Relaxed structures from a DFT study of a neutral Te atom on P's site in clean InP(001)-2×4 with mixed dimers

They can include metastable forms and reference structures, such as a clean host or a free molecule. Learned potentials proposed many of the starting structures, and made any amorphous part.

A slab (H24In82P81Te, net moment 1 μB), relaxed in r2SCAN+rVV10 with the first 56 atoms held:
188
Lattice="16.6476 0 0 0 16.6476 0 0 0 27.5" pbc="T T F"
H 0.994 0 6
H 3.168 0 6
H 7.33 0 6
H 9.317 0 6
H 11.492 0 6
H 15.654 0 6
H 3.168 4.162 6
H 5.155 4.162 6
H 7.33 4.162 6
H 11.492 4.162 6
H 13.479 4.162 6
H 15.654 4.162 6
H 0.994 8.324 6
H 3.168 8.324 6
H 7.33 8.324 6
H 9.317 8.324 6
H 11.492 8.324 6
H 15.654 8.324 6
H 3.168 12.486 6
H 5.155 12.486 6
H 7.33 12.486 6
H 11.492 12.486 6
H 13.479 12.486 6
H 15.654 12.486 6
P 2.081 0 6.929
P 6.243 0 6.929
P 10.405 0 6.929
P 14.567 0 6.929
P 2.081 4.162 6.929
P 6.243 4.162 6.929
P 10.405 4.162 6.929
P 14.567 4.162 6.929
P 2.081 8.324 6.929
P 6.243 8.324 6.929
P 10.405 8.324 6.929
P 14.567 8.324 6.929
P 2.081 12.486 6.929
P 6.243 12.486 6.929
P 10.405 12.486 6.929
P 14.567 12.486 6.929
In 2.081 2.081 8.4
In 6.243 2.081 8.4
In 10.405 2.081 8.4
In 14.567 2.081 8.4
In 2.081 6.243 8.4
In 6.243 6.243 8.4
In 10.405 6.243 8.4
In 14.567 6.243 8.4
In 2.081 10.405 8.4
In 6.243 10.405 8.4
In 10.405 10.405 8.4
In 14.567 10.405 8.4
In 2.081 14.567 8.4
In 6.243 14.567 8.4
In 10.405 14.567 8.4
In 14.567 14.567 8.4
P 4.174 2.045 9.876
P 12.513 2.048 9.876
P 0.021 2.105 9.87
P 8.344 2.111 9.869
P 0.021 6.217 9.867
P 8.344 6.213 9.868
P 4.177 6.281 9.877
P 12.512 6.28 9.877
P 0.022 10.429 9.871
P 4.174 10.367 9.876
P 8.344 10.435 9.868
P 12.513 10.372 9.875
P 0.022 14.538 9.869
P 8.344 14.537 9.868
P 4.177 14.601 9.878
P 12.511 14.6 9.876
In 8.368 0 11.311
In 4.187 4.163 11.31
In 12.55 4.164 11.314
In 0.051 8.321 11.321
In 8.366 8.323 11.311
In 4.187 12.483 11.315
In 12.56 12.484 11.315
In 0.049 16.644 11.319
In 4.232 0.001 11.395
In 12.596 0 11.388
In 0.09 4.163 11.358
In 8.416 4.164 11.369
In 4.23 8.324 11.4
In 12.597 8.328 11.392
In 0.103 12.484 11.364
In 8.42 12.486 11.369
P 6.32 0.007 12.832
P 10.463 0.009 12.787
P 2.137 4.169 12.842
P 6.283 4.159 12.769
P 10.498 4.163 12.813
P 14.645 4.172 12.804
P 2.112 8.313 12.841
P 6.321 8.33 12.832
P 10.461 8.33 12.786
P 6.288 12.476 12.767
P 10.505 12.483 12.809
P 14.655 12.487 12.804
P 2.113 16.642 12.836
P 14.672 8.327 12.864
P 2.145 12.483 12.854
P 14.67 16.631 12.862
In 6.294 14.542 14.25
In 2.104 2.091 14.301
In 6.316 2.104 14.274
In 10.451 2.083 14.274
In 14.659 2.096 14.282
In 2.093 6.231 14.337
In 6.289 6.225 14.257
In 14.671 6.232 14.319
In 10.479 6.252 14.261
In 2.115 10.4 14.326
In 6.317 10.426 14.282
In 10.463 10.403 14.274
In 14.697 10.429 14.312
In 14.69 14.535 14.327
In 2.103 14.56 14.331
In 10.496 14.572 14.253
P 4.211 2.107 15.728
P 12.56 2.107 15.713
P 4.21 6.217 15.744
P 8.382 6.228 15.691
P 12.563 6.226 15.736
P 4.225 10.387 15.735
P 8.395 10.444 15.749
P 12.576 10.423 15.705
P 4.219 14.535 15.736
P 8.395 14.548 15.673
P 12.578 14.539 15.734
P 0.05 2.064 15.837
P 8.383 2.135 15.758
P 0.05 6.274 15.896
P 0.076 10.408 15.876
P 0.072 14.55 15.902
In 4.201 0.006 17.136
In 12.6 0.01 17.132
In 8.388 8.31 17.149
In 12.603 8.343 17.146
In 8.4 16.628 17.119
In 4.348 4.161 17.227
In 12.476 4.155 17.226
In 4.189 8.295 17.205
In 4.255 12.45 17.217
In 8.399 12.537 17.229
In 12.54 12.46 17.222
In 16.513 4.145 17.29
In 8.386 4.226 17.257
In 0.062 0.007 17.381
In 0.101 8.364 17.442
In 0.074 12.463 17.417
P 10.496 16.575 18.548
P 6.308 8.253 18.587
P 10.498 8.251 18.56
P 6.306 16.585 18.561
P 6.346 12.541 18.719
P 10.452 12.529 18.72
P 2.213 0.004 18.834
P 14.583 0.049 18.844
P 6.349 4.241 18.802
P 10.424 4.223 18.762
P 14.504 4.113 18.875
P 2.238 8.348 18.874
P 14.579 8.389 18.853
P 2.222 12.412 18.874
P 14.572 12.413 18.877
Te 2.137 4.137 19.059
In 3.247 14.536 19.822
In 13.56 14.562 19.822
In 13.523 6.284 19.856
In 6.632 2.014 20.014
In 10.358 2.002 20.047
In 13.332 2.044 19.999
In 10.283 10.334 20.036
In 3.44 10.371 19.99
In 13.313 10.382 20.037
In 6.445 10.349 20.06
In 3.591 1.786 20.182
In 6.059 14.603 20.314
In 10.754 14.595 20.299
In 5.965 6.328 20.377
In 10.708 6.303 20.364
In 3.034 6.551 20.665
In 8.34 7.475 21.364
In 8.418 15.744 21.358
P 8.462 1.634 21.726
P 8.385 10.016 21.709

A slab (H24In82P81Te, net moment 1 μB), relaxed in r2SCAN+rVV10 with the first 56 atoms held:
188
Lattice="16.6476 0 0 0 16.6476 0 0 0 27.5" pbc="T T F"
H 0.994 0 6
H 3.168 0 6
H 7.33 0 6
H 9.317 0 6
H 11.492 0 6
H 15.654 0 6
H 3.168 4.162 6
H 5.155 4.162 6
H 7.33 4.162 6
H 11.492 4.162 6
H 13.479 4.162 6
H 15.654 4.162 6
H 0.994 8.324 6
H 3.168 8.324 6
H 7.33 8.324 6
H 9.317 8.324 6
H 11.492 8.324 6
H 15.654 8.324 6
H 3.168 12.486 6
H 5.155 12.486 6
H 7.33 12.486 6
H 11.492 12.486 6
H 13.479 12.486 6
H 15.654 12.486 6
P 2.081 0 6.929
P 6.243 0 6.929
P 10.405 0 6.929
P 14.567 0 6.929
P 2.081 4.162 6.929
P 6.243 4.162 6.929
P 10.405 4.162 6.929
P 14.567 4.162 6.929
P 2.081 8.324 6.929
P 6.243 8.324 6.929
P 10.405 8.324 6.929
P 14.567 8.324 6.929
P 2.081 12.486 6.929
P 6.243 12.486 6.929
P 10.405 12.486 6.929
P 14.567 12.486 6.929
In 2.081 2.081 8.4
In 6.243 2.081 8.4
In 10.405 2.081 8.4
In 14.567 2.081 8.4
In 2.081 6.243 8.4
In 6.243 6.243 8.4
In 10.405 6.243 8.4
In 14.567 6.243 8.4
In 2.081 10.405 8.4
In 6.243 10.405 8.4
In 10.405 10.405 8.4
In 14.567 10.405 8.4
In 2.081 14.567 8.4
In 6.243 14.567 8.4
In 10.405 14.567 8.4
In 14.567 14.567 8.4
P 4.175 2.043 9.875
P 12.514 2.045 9.876
P 0.021 2.105 9.871
P 8.344 2.112 9.869
P 0.02 6.215 9.867
P 8.344 6.213 9.868
P 4.176 6.278 9.877
P 12.512 6.277 9.878
P 0.022 10.43 9.872
P 4.175 10.369 9.876
P 8.344 10.434 9.87
P 12.513 10.372 9.874
P 0.021 14.54 9.868
P 8.344 14.538 9.867
P 4.176 14.604 9.878
P 12.512 14.601 9.876
In 8.367 0 11.312
In 4.188 4.159 11.311
In 12.551 4.159 11.313
In 0.048 8.319 11.319
In 8.367 8.322 11.312
In 4.186 12.486 11.314
In 12.56 12.486 11.314
In 0.051 16.644 11.322
In 4.231 0.002 11.4
In 12.598 -0.001 11.392
In 0.091 4.162 11.359
In 8.415 4.164 11.371
In 4.232 8.325 11.396
In 12.594 8.327 11.388
In 0.1 12.488 11.362
In 8.421 12.489 11.368
P 6.321 0.005 12.832
P 10.463 0.007 12.785
P 2.138 4.162 12.843
P 6.282 4.159 12.771
P 10.499 4.157 12.812
P 14.646 4.163 12.803
P 2.112 8.311 12.836
P 6.319 8.327 12.834
P 10.462 8.327 12.787
P 6.288 12.488 12.764
P 10.507 12.483 12.808
P 14.654 12.494 12.805
P 2.112 16.641 12.841
P 14.668 8.326 12.862
P 2.143 12.496 12.85
P 14.673 16.631 12.866
In 2.097 2.086 14.313
In 6.32 2.101 14.277
In 10.451 2.077 14.277
In 14.673 2.091 14.294
In 2.106 6.227 14.328
In 6.285 6.222 14.263
In 10.479 6.245 14.258
In 14.657 6.225 14.308
In 2.099 10.407 14.302
In 6.325 10.433 14.265
In 10.464 10.404 14.269
In 14.686 10.432 14.303
In 6.291 14.547 14.263
In 14.696 14.539 14.337
In 2.112 14.564 14.348
In 10.496 14.572 14.254
P 4.212 2.097 15.722
P 12.563 2.1 15.707
P 8.383 6.21 15.69
P 12.559 6.214 15.742
P 4.218 10.436 15.702
P 8.394 10.447 15.744
P 12.572 10.427 15.708
P 12.578 14.548 15.735
P 8.398 14.552 15.673
P 8.385 2.121 15.761
P 4.207 6.214 15.762
P 4.223 14.571 15.754
P 0.054 2.048 15.861
P 0.05 6.257 15.872
P 0.069 10.415 15.865
P 0.076 14.556 15.913
In 12.612 0.016 17.145
In 8.395 8.304 17.12
In 12.594 8.339 17.136
In 4.202 8.356 17.134
In 8.388 16.623 17.146
In 4.205 0.037 17.201
In 4.363 4.125 17.228
In 12.48 4.133 17.232
In 4.252 12.481 17.217
In 8.397 12.543 17.226
In 12.536 12.473 17.222
In 16.508 4.148 17.288
In 8.377 4.203 17.261
In 0.058 8.346 17.382
In 0.07 12.466 17.417
In 0.104 16.639 17.438
P 6.304 8.252 18.556
P 10.488 8.257 18.555
P 6.316 16.578 18.583
P 10.503 16.583 18.551
P 6.344 12.531 18.723
P 10.448 12.544 18.721
P 6.354 4.154 18.802
P 10.421 4.201 18.764
P 14.58 8.39 18.845
P 2.212 8.454 18.829
P 2.241 0.092 18.877
P 14.586 0.051 18.853
P 14.507 4.081 18.878
P 2.219 12.43 18.872
P 14.567 12.43 18.878
Te 2.134 4.049 19.073
In 13.561 6.261 19.81
In 3.211 14.587 19.805
In 13.538 14.58 19.839
In 3.365 6.496 19.971
In 6.501 10.337 20.031
In 10.319 10.35 20.028
In 3.48 10.439 20.022
In 13.327 10.4 20.015
In 10.256 1.989 20.063
In 13.299 2.017 20.063
In 6.356 1.949 20.186
In 6.196 6.268 20.305
In 10.771 6.285 20.314
In 6.021 14.598 20.319
In 10.718 14.615 20.318
In 3.344 1.716 20.807
In 8.481 7.495 21.387
In 8.363 15.762 21.373
P 8.397 1.638 21.747
P 8.413 10.022 21.707

A slab (H24In82P81Te, net moment 1 μB), relaxed in r2SCAN+rVV10 with the first 56 atoms held:
188
Lattice="16.6476 0 0 0 16.6476 0 0 0 27.5" pbc="T T F"
H 0.994 0 6
H 3.168 0 6
H 7.33 0 6
H 9.317 0 6
H 11.492 0 6
H 15.654 0 6
H 3.168 4.162 6
H 5.155 4.162 6
H 7.33 4.162 6
H 11.492 4.162 6
H 13.479 4.162 6
H 15.654 4.162 6
H 0.994 8.324 6
H 3.168 8.324 6
H 7.33 8.324 6
H 9.317 8.324 6
H 11.492 8.324 6
H 15.654 8.324 6
H 3.168 12.486 6
H 5.155 12.486 6
H 7.33 12.486 6
H 11.492 12.486 6
H 13.479 12.486 6
H 15.654 12.486 6
P 2.081 0 6.929
P 6.243 0 6.929
P 10.405 0 6.929
P 14.567 0 6.929
P 2.081 4.162 6.929
P 6.243 4.162 6.929
P 10.405 4.162 6.929
P 14.567 4.162 6.929
P 2.081 8.324 6.929
P 6.243 8.324 6.929
P 10.405 8.324 6.929
P 14.567 8.324 6.929
P 2.081 12.486 6.929
P 6.243 12.486 6.929
P 10.405 12.486 6.929
P 14.567 12.486 6.929
In 2.081 2.081 8.4
In 6.243 2.081 8.4
In 10.405 2.081 8.4
In 14.567 2.081 8.4
In 2.081 6.243 8.4
In 6.243 6.243 8.4
In 10.405 6.243 8.4
In 14.567 6.243 8.4
In 2.081 10.405 8.4
In 6.243 10.405 8.4
In 10.405 10.405 8.4
In 14.567 10.405 8.4
In 2.081 14.567 8.4
In 6.243 14.567 8.4
In 10.405 14.567 8.4
In 14.567 14.567 8.4
P 4.171 2.028 9.87
P 12.516 2.031 9.871
P 0.021 2.105 9.873
P 8.344 2.109 9.872
P 0.02 6.214 9.87
P 8.344 6.213 9.867
P 4.176 6.276 9.88
P 12.513 6.276 9.88
P 0.021 10.429 9.874
P 4.172 10.382 9.87
P 8.344 10.437 9.873
P 12.516 10.384 9.87
P 0.02 14.541 9.868
P 8.344 14.539 9.87
P 4.177 14.605 9.879
P 12.512 14.607 9.879
In 4.155 4.141 11.296
In 12.581 4.142 11.297
In 0.047 8.319 11.324
In 8.366 8.319 11.305
In 4.18 12.492 11.32
In 12.561 12.493 11.319
In 0.048 16.643 11.327
In 8.366 16.646 11.323
In 12.608 -0.002 11.408
In 0.096 4.161 11.367
In 8.416 4.166 11.365
In 4.207 8.34 11.378
In 12.631 8.341 11.372
In 0.096 12.489 11.364
In 8.417 12.492 11.376
In 4.226 16.644 11.411
P 6.266 4.119 12.743
P 6.319 0.005 12.841
P 10.465 0.008 12.794
P 10.517 4.122 12.788
P 14.653 4.164 12.815
P 2.108 8.308 12.844
P 6.304 8.356 12.811
P 10.483 8.364 12.758
P 6.282 12.489 12.77
P 10.505 12.49 12.812
P 14.651 12.495 12.808
P 2.106 16.639 12.846
P 2.134 4.163 12.861
P 14.678 8.312 12.883
P 2.137 12.495 12.854
P 14.679 16.642 12.886
In 6.046 6.217 14.126
In 10.72 6.251 14.116
In 2.083 2.077 14.333
In 6.294 2.092 14.305
In 10.474 2.067 14.303
In 14.706 2.105 14.328
In 14.716 6.21 14.348
In 2.086 10.407 14.309
In 6.293 10.443 14.284
In 10.481 10.418 14.283
In 14.691 10.434 14.307
In 6.279 14.547 14.278
In 14.69 14.539 14.348
In 10.494 14.575 14.271
In 2.073 6.233 14.358
In 2.102 14.563 14.356
P 4.198 2.092 15.734
P 12.581 2.093 15.722
Te 8.389 6.192 15.708
P 4.197 10.434 15.721
P 12.579 10.435 15.72
P 8.389 10.502 15.729
P 8.391 14.551 15.681
P 8.386 2.07 15.758
P 4.163 6.186 15.799
P 12.615 6.209 15.78
P 12.572 14.549 15.75
P 4.212 14.563 15.766
P 0.067 2.091 15.909
P 0.065 6.224 15.94
P 0.062 10.416 15.878
P 0.068 14.551 15.918
In 4.185 8.348 17.147
In 4.194 0.032 17.213
In 12.608 0.014 17.174
In 12.604 8.356 17.155
In 4.238 12.481 17.243
In 12.527 12.478 17.246
In 8.372 16.594 17.185
In 4.22 4.078 17.312
In 12.532 4.108 17.263
In 8.384 8.534 17.3
In 8.389 12.571 17.259
In 0.061 8.347 17.4
In 0.067 12.467 17.433
In 0.096 16.646 17.427
In 8.361 3.937 17.477
In 0.095 4.143 17.478
P 6.261 8.275 18.608
P 10.517 8.271 18.601
P 6.296 16.601 18.61
P 10.496 16.582 18.576
P 6.331 12.535 18.741
P 6.282 4.143 18.839
P 10.475 4.166 18.816
P 10.441 12.536 18.75
P 2.216 0.103 18.877
P 14.587 0.052 18.863
P 2.216 4.059 18.946
P 14.558 4.09 18.905
P 2.206 8.395 18.853
P 14.571 8.383 18.869
P 2.209 12.429 18.895
P 14.559 12.435 18.892
In 3.191 6.238 19.817
In 13.538 6.244 19.838
In 3.197 14.609 19.829
In 13.531 14.589 19.86
In 3.443 10.402 20.039
In 13.33 10.403 20.038
In 10.28 1.958 20.144
In 13.336 2.035 20.106
In 6.444 10.364 20.096
In 10.325 10.355 20.097
In 6.246 1.953 20.266
In 5.999 6.27 20.342
In 6.004 14.61 20.327
In 10.707 14.616 20.346
In 10.723 6.283 20.368
In 3.179 2.034 20.561
In 8.347 7.443 21.37
In 8.34 15.765 21.394
P 8.384 9.977 21.726
P 8.359 1.634 21.77

A slab (H24In82P81Te, net moment 1 μB), relaxed in r2SCAN+rVV10 with the first 56 atoms held:
188
Lattice="16.6476 0 0 0 16.6476 0 0 0 27.5" pbc="T T F"
H 0.994 0 6
H 3.168 0 6
H 7.33 0 6
H 9.317 0 6
H 11.492 0 6
H 15.654 0 6
H 3.168 4.162 6
H 5.155 4.162 6
H 7.33 4.162 6
H 11.492 4.162 6
H 13.479 4.162 6
H 15.654 4.162 6
H 0.994 8.324 6
H 3.168 8.324 6
H 7.33 8.324 6
H 9.317 8.324 6
H 11.492 8.324 6
H 15.654 8.324 6
H 3.168 12.486 6
H 5.155 12.486 6
H 7.33 12.486 6
H 11.492 12.486 6
H 13.479 12.486 6
H 15.654 12.486 6
P 2.081 0 6.929
P 6.243 0 6.929
P 10.405 0 6.929
P 14.567 0 6.929
P 2.081 4.162 6.929
P 6.243 4.162 6.929
P 10.405 4.162 6.929
P 14.567 4.162 6.929
P 2.081 8.324 6.929
P 6.243 8.324 6.929
P 10.405 8.324 6.929
P 14.567 8.324 6.929
P 2.081 12.486 6.929
P 6.243 12.486 6.929
P 10.405 12.486 6.929
P 14.567 12.486 6.929
In 2.081 2.081 8.4
In 6.243 2.081 8.4
In 10.405 2.081 8.4
In 14.567 2.081 8.4
In 2.081 6.243 8.4
In 6.243 6.243 8.4
In 10.405 6.243 8.4
In 14.567 6.243 8.4
In 2.081 10.405 8.4
In 6.243 10.405 8.4
In 10.405 10.405 8.4
In 14.567 10.405 8.4
In 2.081 14.567 8.4
In 6.243 14.567 8.4
In 10.405 14.567 8.4
In 14.567 14.567 8.4
P 4.172 2.028 9.87
P 12.516 2.031 9.87
P 0.021 2.105 9.874
P 8.344 2.109 9.873
P 0.02 6.216 9.87
P 8.344 6.214 9.867
P 4.176 6.28 9.88
P 12.513 6.281 9.88
P 0.021 10.429 9.873
P 4.172 10.383 9.87
P 8.344 10.437 9.872
P 12.517 10.384 9.87
P 0.02 14.539 9.868
P 8.344 14.538 9.87
P 4.177 14.601 9.879
P 12.512 14.601 9.879
In 4.156 4.144 11.291
In 12.58 4.145 11.29
In 0.048 8.321 11.326
In 8.365 8.321 11.306
In 4.179 12.489 11.326
In 12.561 12.49 11.325
In 0.047 16.641 11.325
In 8.368 16.643 11.322
In 0.096 4.162 11.364
In 8.417 4.168 11.363
In 4.205 8.344 11.382
In 12.633 8.345 11.377
In 0.097 12.487 11.366
In 8.415 12.49 11.378
In 4.228 16.641 11.407
In 12.607 16.642 11.403
P 6.266 4.124 12.74
P 10.467 0.003 12.792
P 10.519 4.125 12.785
P 14.65 4.17 12.81
P 2.105 8.314 12.848
P 6.303 8.362 12.812
P 10.483 8.368 12.76
P 6.283 12.485 12.773
P 10.502 12.485 12.815
P 14.653 12.489 12.812
P 2.109 16.632 12.843
P 6.319 16.646 12.84
P 2.137 4.17 12.857
P 14.681 8.317 12.888
P 2.135 12.488 12.858
P 14.677 16.636 12.882
In 6.047 6.222 14.123
In 10.721 6.253 14.115
In 2.087 2.078 14.312
In 6.294 2.091 14.288
In 10.479 2.066 14.29
In 14.69 2.105 14.31
In 14.717 6.214 14.349
In 2.082 10.406 14.331
In 6.293 10.443 14.3
In 10.476 10.417 14.296
In 14.707 10.434 14.326
In 6.277 14.541 14.281
In 14.689 14.534 14.348
In 10.493 14.57 14.273
In 2.071 6.238 14.358
In 2.105 14.557 14.356
P 4.198 2.092 15.725
P 8.387 2.076 15.74
P 12.579 2.094 15.724
Te 8.39 6.232 15.704
P 4.198 10.434 15.73
P 12.581 10.436 15.718
P 8.388 10.507 15.745
P 8.391 14.541 15.685
P 4.164 6.238 15.796
P 12.616 6.224 15.78
P 4.211 14.513 15.77
P 12.572 14.536 15.752
P 0.062 2.092 15.879
P 0.065 6.225 15.942
P 0.067 10.413 15.907
P 0.068 14.546 15.916
In 12.6 0.003 17.161
In 4.232 4.126 17.247
In 12.529 4.124 17.25
In 4.179 8.388 17.209
In 12.608 8.37 17.168
In 4.192 16.642 17.154
In 8.385 16.596 17.155
In 4.234 12.436 17.306
In 12.532 12.464 17.259
In 8.372 12.567 17.29
In 0.063 0.01 17.388
In 8.386 3.973 17.424
In 0.066 4.13 17.449
In 0.09 8.333 17.438
In 8.364 8.567 17.353
In 0.101 12.477 17.465
P 6.255 8.295 18.649
P 10.521 8.29 18.613
P 6.29 16.577 18.576
P 10.491 16.575 18.568
P 2.2 0.054 18.844
P 6.295 4.185 18.796
P 10.472 4.187 18.803
P 6.332 12.491 18.776
P 10.445 12.525 18.761
P 14.58 0.05 18.86
P 2.214 4.09 18.91
P 14.551 4.101 18.906
P 2.215 8.431 18.888
P 14.574 8.388 18.871
P 2.22 12.386 18.929
P 14.569 12.425 18.891
In 3.197 6.281 19.818
In 13.526 6.267 19.845
In 3.193 14.555 19.83
In 13.546 14.567 19.852
In 3.44 2.036 20.047
In 13.332 2.041 20.046
In 6.444 1.976 20.108
In 10.325 1.97 20.108
In 10.276 10.357 20.136
In 13.338 10.402 20.106
In 6.246 10.349 20.253
In 6.006 14.582 20.307
In 10.728 14.605 20.339
In 6.001 6.289 20.366
In 10.705 6.303 20.373
In 3.18 10.392 20.555
In 8.34 7.479 21.396
In 8.35 15.732 21.369
P 8.385 1.623 21.742
P 8.355 9.992 21.756

A slab (H24In82P81Te, net moment 1 μB), relaxed in r2SCAN+rVV10 with the first 56 atoms held:
188
Lattice="16.6476 0 0 0 16.6476 0 0 0 27.5" pbc="T T F"
H 0.994 0 6
H 3.168 0 6
H 7.33 0 6
H 9.317 0 6
H 11.492 0 6
H 15.654 0 6
H 3.168 4.162 6
H 5.155 4.162 6
H 7.33 4.162 6
H 11.492 4.162 6
H 13.479 4.162 6
H 15.654 4.162 6
H 0.994 8.324 6
H 3.168 8.324 6
H 7.33 8.324 6
H 9.317 8.324 6
H 11.492 8.324 6
H 15.654 8.324 6
H 3.168 12.486 6
H 5.155 12.486 6
H 7.33 12.486 6
H 11.492 12.486 6
H 13.479 12.486 6
H 15.654 12.486 6
P 2.081 0 6.929
P 6.243 0 6.929
P 10.405 0 6.929
P 14.567 0 6.929
P 2.081 4.162 6.929
P 6.243 4.162 6.929
P 10.405 4.162 6.929
P 14.567 4.162 6.929
P 2.081 8.324 6.929
P 6.243 8.324 6.929
P 10.405 8.324 6.929
P 14.567 8.324 6.929
P 2.081 12.486 6.929
P 6.243 12.486 6.929
P 10.405 12.486 6.929
P 14.567 12.486 6.929
In 2.081 2.081 8.4
In 6.243 2.081 8.4
In 10.405 2.081 8.4
In 14.567 2.081 8.4
In 2.081 6.243 8.4
In 6.243 6.243 8.4
In 10.405 6.243 8.4
In 14.567 6.243 8.4
In 2.081 10.405 8.4
In 6.243 10.405 8.4
In 10.405 10.405 8.4
In 14.567 10.405 8.4
In 2.081 14.567 8.4
In 6.243 14.567 8.4
In 10.405 14.567 8.4
In 14.567 14.567 8.4
P 4.175 2.042 9.879
P 12.514 2.044 9.878
P 0.019 2.093 9.867
P 8.347 2.095 9.863
P 0.02 6.217 9.869
P 8.344 6.215 9.87
P 4.176 6.282 9.877
P 12.512 6.28 9.881
P 0.018 10.444 9.865
P 4.174 10.372 9.879
P 12.514 10.37 9.879
P 8.346 10.451 9.863
P 0.021 14.54 9.868
P 8.344 14.537 9.869
P 4.176 14.602 9.88
P 12.512 14.6 9.88
In 0.075 4.149 11.345
In 8.446 4.146 11.346
In 4.18 4.165 11.302
In 12.556 4.16 11.315
In 0.022 8.337 11.302
In 8.391 8.342 11.292
In 4.182 12.486 11.325
In 12.556 12.485 11.321
In 0.044 16.638 11.33
In 8.373 16.639 11.322
In 4.228 8.325 11.393
In 12.604 8.328 11.402
In 0.093 12.493 11.371
In 8.417 12.494 11.381
In 4.231 16.646 11.405
In 12.604 16.646 11.399
P 6.3 4.119 12.735
P 6.321 -0.001 12.836
P 10.468 0.002 12.794
P 2.125 4.142 12.83
P 10.506 4.159 12.818
P 14.646 4.167 12.811
P 10.466 8.332 12.793
P 2.092 8.354 12.815
P 6.335 8.369 12.806
P 6.282 12.483 12.776
P 10.502 12.484 12.818
P 14.649 12.487 12.813
P 2.11 16.636 12.841
P 14.675 8.317 12.886
P 2.136 12.493 12.858
P 14.674 16.635 12.883
In 6.524 6.219 14.105
In 1.88 6.246 14.214
In 2.071 2.071 14.323
In 6.334 2.09 14.288
In 10.467 2.075 14.28
In 14.677 2.103 14.313
In 10.517 6.25 14.267
In 14.658 6.213 14.345
In 2.066 10.421 14.341
In 6.329 10.442 14.305
In 10.461 10.407 14.286
In 14.691 10.431 14.328
In 6.288 14.545 14.278
In 14.687 14.532 14.347
In 10.489 14.57 14.275
In 2.102 14.562 14.358
P 4.207 2.066 15.703
P 12.568 2.098 15.724
P 8.439 6.23 15.719
P 12.569 10.423 15.717
P 4.201 10.487 15.713
P 8.389 14.539 15.696
P 12.572 14.532 15.75
P 8.396 2.112 15.76
P 12.568 6.222 15.766
Te 4.227 6.262 15.788
P 8.396 10.46 15.767
P 4.215 14.534 15.761
P 0.053 2.085 15.884
P 0.023 6.226 15.944
P 0.057 10.421 15.91
P 0.067 14.545 15.918
In 12.596 0.003 17.152
In 12.521 4.138 17.246
In 8.365 8.335 17.167
In 12.595 8.35 17.168
In 12.535 12.456 17.249
In 4.186 16.64 17.164
In 8.386 16.616 17.152
In 8.393 4.192 17.252
In 4.24 12.481 17.303
In 8.373 12.54 17.284
In 0.063 0.003 17.398
In 4.245 3.92 17.408
In 0.08 8.346 17.436
In 4.158 8.65 17.416
In 0.071 4.121 17.451
In 0.104 12.482 17.477
P 6.313 8.299 18.64
P 10.48 8.261 18.567
P 6.289 16.587 18.583
P 10.491 16.566 18.564
P 10.447 12.517 18.749
P 6.364 4.203 18.795
P 10.436 4.199 18.753
P 6.336 12.508 18.778
P 2.2 0.05 18.855
P 14.576 0.047 18.858
P 14.555 4.108 18.897
P 14.569 8.382 18.866
P 2.232 12.378 18.931
P 14.568 12.416 18.892
P 2.186 4.05 18.971
P 2.153 8.448 18.976
In 3.195 6.27 19.799
In 3.193 14.55 19.837
In 13.546 14.562 19.845
In 13.52 6.265 19.851
In 13.333 2.055 20.018
In 3.458 1.984 20.149
In 6.556 1.996 20.075
In 10.335 1.989 20.064
In 10.252 10.327 20.076
In 13.315 10.387 20.08
In 6.307 10.352 20.235
In 10.696 6.29 20.33
In 6.01 14.596 20.323
In 10.733 14.592 20.33
In 5.99 6.308 20.361
In 3.201 10.432 20.639
In 8.354 7.479 21.385
In 8.373 15.73 21.369
P 8.438 1.621 21.743
P 8.385 9.996 21.763
